Relaxed structures: P21/c La2Si2O7(011) on I41/amd TiO2(112)

1 cell of La2Si2O7(011) on 3 of TiO2(112), with [100] along [1-10]; the film is strained by +3.8% and −1.3% in the plane and −1.1% along its normal. The learned potential PET-MAD placed the film on the substrate, for up to three pairs of terminations. DFT then relaxed up to 6 Å on each side of the interface, with the rest of the substrate held and the rest of the film rigid, and the same atoms of each slab alone.

The interface (24 La, 180 O, 24 Si and 48 Ti atoms), relaxed in r2SCAN+rVV10:
276
Lattice="5.3533 0 0 0 16.3781 0 0 0 53.76" pbc="T T F"
O 5.276 2.22 6.907
O 4.09 4.95 6.909
O 5.276 7.679 6.907
O 4.09 10.409 6.909
O 5.276 13.139 6.907
O 4.09 15.868 6.909
Ti 4.228 1.005 7.895
Ti 5.136 3.733 7.894
Ti 4.228 6.464 7.895
Ti 5.136 9.193 7.894
Ti 4.228 11.924 7.895
Ti 5.136 14.652 7.894
O 0.067 0.151 8.888
O 3.947 2.88 8.889
O 0.067 5.611 8.888
O 3.947 8.339 8.889
O 0.067 11.07 8.888
O 3.947 13.799 8.889
O 2.679 0.786 9.15
O 2.679 6.245 9.15
O 2.679 11.704 9.15
O 1.334 3.515 9.151
O 1.334 8.975 9.151
O 1.334 14.434 9.151
Ti 2.595 2.453 10.177
Ti 1.419 5.182 10.174
Ti 2.595 7.912 10.177
Ti 1.419 10.641 10.174
Ti 2.595 13.371 10.177
Ti 1.419 16.101 10.174
O 1.326 1.464 11.142
O 2.688 4.193 11.144
O 1.326 6.923 11.142
O 2.688 9.653 11.144
O 1.326 12.383 11.142
O 2.688 15.112 11.144
O 3.99 2.121 11.527
O 0.023 4.851 11.526
O 3.99 7.58 11.527
O 0.023 10.311 11.526
O 3.99 13.04 11.527
O 0.023 15.77 11.526
Ti 0 1.102 12.488
Ti 4.015 3.832 12.488
Ti 0 6.561 12.488
Ti 4.015 9.291 12.488
Ti 0 12.021 12.488
Ti 4.015 14.751 12.488
O 4.015 0.102 13.461
O 0 2.831 13.461
O 4.015 5.561 13.461
O 0 8.291 13.461
O 4.015 11.021 13.461
O 0 13.75 13.461
O 1.338 0.79 13.848
O 2.677 3.52 13.848
O 1.338 6.25 13.848
O 2.677 8.979 13.848
O 1.338 11.709 13.848
O 2.677 14.439 13.848
Ti 1.338 2.519 14.821
Ti 2.677 5.249 14.821
Ti 1.338 7.979 14.821
Ti 2.677 10.709 14.821
Ti 1.338 13.438 14.821
Ti 2.677 16.168 14.821
O 2.677 1.519 15.794
O 1.338 4.249 15.794
O 2.677 6.979 15.794
O 1.338 9.708 15.794
O 2.677 12.438 15.794
O 1.338 15.168 15.794
O 0 2.208 16.181
O 4.015 4.937 16.181
O 0 7.667 16.181
O 4.015 10.397 16.181
O 0 13.126 16.181
O 4.015 15.856 16.181
Ti 4.015 1.207 17.154
Ti 0 3.937 17.154
Ti 4.015 6.667 17.154
Ti 0 9.396 17.154
Ti 4.015 12.126 17.154
Ti 0 14.856 17.154
O 0 0.207 18.127
O 4.015 2.937 18.127
O 0 5.666 18.127
O 4.015 8.396 18.127
O 0 11.126 18.127
O 4.015 13.855 18.127
O 2.677 0.895 18.514
O 1.338 3.625 18.514
O 2.677 6.355 18.514
O 1.338 9.084 18.514
O 2.677 11.814 18.514
O 1.338 14.544 18.514
Ti 2.677 2.625 19.487
Ti 1.338 5.354 19.487
Ti 2.677 8.084 19.487
Ti 1.338 10.814 19.487
Ti 2.677 13.543 19.487
Ti 1.338 16.273 19.487
O 2.827 9.82 20.313
O 1.29 1.644 20.399
O 1.313 7.04 20.448
O 1.365 12.546 20.497
O 2.612 15.27 20.52
O 2.585 4.32 20.558
O 4.024 7.676 20.778
O 4.069 13.303 20.792
O 5.303 16.029 20.808
O 3.976 2.338 20.881
O 5.263 4.958 20.888
O 0.257 10.441 20.964
Ti 4.192 9.385 21.646
Ti 5.304 1.424 21.793
Ti 5.304 12.289 21.808
Ti 4.055 15.053 21.781
Ti 5.332 6.609 21.851
Ti 3.888 4.059 22.005
O 3.892 11.224 22.436
O 5.335 8.36 22.744
O 0.021 14.048 22.711
O 4.099 0.311 22.848
O 2.788 9.03 22.902
O 1.434 1.224 22.978
O 5.157 2.97 23.015
O 3.998 5.686 22.965
O 1.344 6.311 23.091
O 2.823 14.595 23.274
O 2.584 3.683 23.419
O 1.099 12.068 23.421
Ti 2.476 10.813 23.696
Ti 1.571 8.14 23.889
Ti 2.522 0.294 23.996
Ti 1.372 13.982 24.065
Ti 1.235 2.845 24.432
Ti 2.523 5.474 24.39
O 1.182 9.705 24.692
O 1.071 15.661 24.741
O 0.919 4.609 24.985
O 2.664 7.181 24.994
O 3.326 11.368 25.021
O 2.563 1.628 25.145
O 1.745 13.316 25.849
La 0.103 11.334 26.056
O 4.418 13.688 26.056
O 3.131 4.955 26.323
O 0.451 2.592 26.469
O 4.173 9.682 26.939
Si 3.057 13.42 26.878
La 0.441 15.353 27.088
La 0.107 4.813 27.224
O 1.424 6.74 27.382
Si 2.874 6.113 27.496
O 4.237 6.901 27.537
O 1.501 10.149 27.542
O 3.324 12.033 27.705
O 2.632 14.624 27.849
O 4.424 0.828 27.879
Si 0.353 1.782 27.907
Si 3.051 10.398 27.851
O 1.623 0.855 28.181
La 0.196 8.459 28.691
O 2.885 5.279 28.973
O 0.244 2.91 29.16
O 5.18 14.892 29.197
O 3.471 9.88 29.312
La 3.079 16.216 29.728
O 1.695 7.286 30.33
O 0.43 12.589 30.257
Si 2.873 6.184 30.388
O 0.696 9.869 30.54
O 4.27 6.988 30.615
Si 0.225 14.18 30.57
Si 0.251 2.441 30.797
O 4.388 1.396 31.116
Si 0.417 11.293 31.229
O 1.552 14.847 31.236
O 1.594 1.629 31.253
La 2.944 9.298 31.388
O 4.329 14.574 31.541
O 2.551 5.284 31.705
O 5.325 3.702 31.789
O 4.407 11.196 32.078
O 1.634 11.391 32.314
La 0.329 6.141 32.488
La 3.008 3.158 32.621
La 0.292 16.34 32.946
La 2.971 13.358 33.08
O 1.664 8.102 33.255
O 4.247 8.297 33.484
O 3.324 15.795 33.775
O 0.755 14.216 33.865
O 4.326 4.924 34.027
La 0.354 10.195 34.183
O 1.706 1.491 34.314
O 4.294 1.746 34.361
O 1.75 4.615 34.356
Si 2.88 8.167 34.372
Si 3.075 0.701 34.718
O 4.408 12.416 34.856
Si 3.094 5.244 35.034
Si 0.407 13.282 35.134
O 2.567 9.512 35.208
O 1.654 12.249 35.244
O 2.903 6.839 35.31
La 0.306 3.252 35.815
O 3.086 0.286 36.286
O 3.495 4.445 36.375
O 5.195 10.028 36.394
O 0.235 14.179 36.477
La 3.023 11.216 36.947
O 1.679 2.225 37.523
O 0.768 4.958 37.548
O 0.428 7.63 37.456
Si 2.921 1.185 37.63
Si 0.238 9.224 37.733
O 4.277 2.049 37.903
Si 0.252 13.765 38.045
Si 0.45 6.298 38.391
O 1.584 9.849 38.411
O 4.389 12.717 38.402
O 1.623 12.978 38.45
La 2.973 4.268 38.585
O 4.358 9.544 38.738
O 2.579 0.255 38.902
O 0 15.05 38.986
O 4.436 6.167 39.276
O 1.663 6.361 39.511
La 0.357 1.111 39.685
La 3.037 14.507 39.818
La 0.32 11.311 40.143
La 2.999 8.328 40.278
O 1.693 3.072 40.452
O 4.276 3.267 40.681
O 3.353 10.765 40.972
O 0.783 9.186 41.062
O 4.354 16.273 41.224
La 0.382 5.166 41.381
O 1.734 12.839 41.511
Si 2.909 3.137 41.57
O 4.322 13.094 41.559
O 1.778 15.963 41.553
Si 3.105 12.052 41.924
O 4.46 7.378 42.08
Si 3.112 0.233 42.212
O 2.651 4.534 42.323
O 1.688 7.179 42.348
Si 0.466 8.251 42.338
O 2.916 1.825 42.499
La 0.294 14.499 43.086
O 3.176 11.659 43.49
O 3.507 15.891 43.595
O 5.34 5.027 43.737
O 0.4 9.131 43.703
La 3.105 6.212 44.057
O 0.396 2.492 44.484
O 1.772 13.59 44.708
Si 3.046 12.584 44.844
O 0.772 16.205 44.763
Si 0.477 4.075 44.937
O 4.269 13.64 45.013
Si 0.414 8.523 45.245
O 2.034 4.371 45.354
O 4.434 7.621 45.385
Si 0.401 1.207 45.504
O 1.837 7.795 45.454
La 2.895 15.526 45.671
O 2.94 11.536 46.064
O 4.299 1.144 46.234
O 4.893 4.233 46.255
O 0.221 9.67 46.365
La 3.208 9.458 46.494
O 1.573 1.394 46.627
La 3.12 3.048 46.853

The strained slab of P21/c La2Si2O7(011) alone (24 La, 84 O and 24 Si atoms), relaxed in r2SCAN+rVV10:
132
Lattice="5.3533 0 0 0 16.3781 0 0 0 34.56" pbc="T T F"
La 0.188 11.435 6.84
O 1.73 13.118 7.002
La 0.12 4.982 7.225
O 3.058 4.811 7.276
O 3.75 10.227 7.371
O 4.35 13.354 7.389
O 0.386 2.885 7.584
La 0.417 15.312 8.004
Si 2.9 13.275 8.134
O 1.472 6.69 8.203
O 4.231 6.843 8.262
O 1.269 10.072 8.303
Si 2.893 5.957 8.408
O 4.402 0.801 8.635
Si 2.829 10.386 8.702
Si 0.265 1.862 8.828
O 2.533 14.636 8.907
O 1.541 0.869 8.992
O 2.911 11.976 9.134
La 0.203 8.249 9.628
O 2.91 5.333 9.942
O 3.331 9.451 9.914
O 5.138 14.929 10.071
O 0.101 2.801 10.171
La 3.02 16.323 10.61
O 0.402 12.618 11.161
Si 2.846 6.207 11.316
O 1.626 7.281 11.306
O 0.663 9.907 11.357
Si 0.199 14.213 11.45
O 4.206 7.083 11.566
Si 0.203 2.404 11.744
O 4.358 1.351 12.143
O 1.578 1.625 12.148
Si 0.402 11.308 12.111
O 1.528 14.89 12.098
La 2.928 9.293 12.283
O 4.313 14.569 12.436
O 2.534 5.28 12.6
O 5.308 3.698 12.684
O 4.391 11.192 12.974
O 1.618 11.387 13.209
La 0.312 6.137 13.383
La 2.991 3.154 13.516
La 0.275 16.336 13.841
La 2.954 13.354 13.975
O 1.648 8.098 14.15
O 4.231 8.292 14.379
O 3.308 15.79 14.67
O 0.738 14.211 14.76
O 4.309 4.92 14.922
La 0.337 10.191 15.078
O 1.689 1.487 15.209
O 4.277 1.741 15.257
O 1.733 4.61 15.251
Si 2.864 8.163 15.267
Si 3.058 0.697 15.614
O 4.391 12.411 15.752
Si 3.077 5.24 15.929
Si 0.391 13.277 16.029
O 2.551 9.508 16.104
O 1.638 12.245 16.14
O 2.887 6.834 16.206
La 0.289 3.248 16.711
O 3.069 0.282 17.182
O 3.479 4.44 17.27
O 5.178 10.024 17.289
O 0.218 14.175 17.372
La 3.006 11.211 17.843
O 1.662 2.22 18.418
O 0.751 4.954 18.444
O 0.411 7.625 18.352
Si 2.905 1.181 18.525
Si 0.222 9.219 18.629
O 4.26 2.045 18.798
Si 0.235 13.76 18.94
Si 0.433 6.293 19.286
O 1.567 9.845 19.306
O 4.372 12.713 19.298
O 1.606 12.973 19.345
La 2.956 4.264 19.48
O 4.341 9.54 19.634
O 2.562 0.25 19.798
O 5.336 15.046 19.882
O 4.419 6.162 20.171
O 1.646 6.357 20.407
La 0.34 1.107 20.581
La 3.02 14.502 20.713
La 0.304 11.306 21.039
La 2.983 8.324 21.173
O 1.676 3.068 21.347
O 4.259 3.263 21.577
O 3.336 10.761 21.867
O 0.766 9.182 21.958
O 4.338 16.268 22.12
La 0.366 5.161 22.276
O 1.718 12.835 22.406
O 1.762 15.959 22.448
Si 2.892 3.133 22.465
O 4.306 13.09 22.454
Si 3.088 12.048 22.819
O 4.443 7.374 22.975
Si 3.095 0.229 23.108
O 2.634 4.529 23.218
O 1.672 7.175 23.243
Si 0.449 8.247 23.233
O 2.899 1.821 23.394
La 0.277 14.495 23.981
O 3.159 11.655 24.385
O 3.491 15.886 24.49
O 5.324 5.023 24.633
O 0.383 9.127 24.598
La 3.088 6.208 24.952
O 0.379 2.488 25.379
O 1.756 13.586 25.604
Si 3.029 12.579 25.739
O 0.755 16.201 25.658
Si 0.461 4.071 25.832
O 4.252 13.636 25.909
Si 0.397 8.519 26.141
O 2.018 4.367 26.249
O 4.418 7.617 26.28
O 1.821 7.791 26.349
Si 0.385 1.202 26.4
La 2.878 15.522 26.566
O 2.923 11.532 26.96
O 4.282 1.14 27.129
O 4.876 4.228 27.151
O 0.204 9.666 27.261
La 3.192 9.454 27.389
O 1.557 1.39 27.523
La 3.103 3.044 27.749
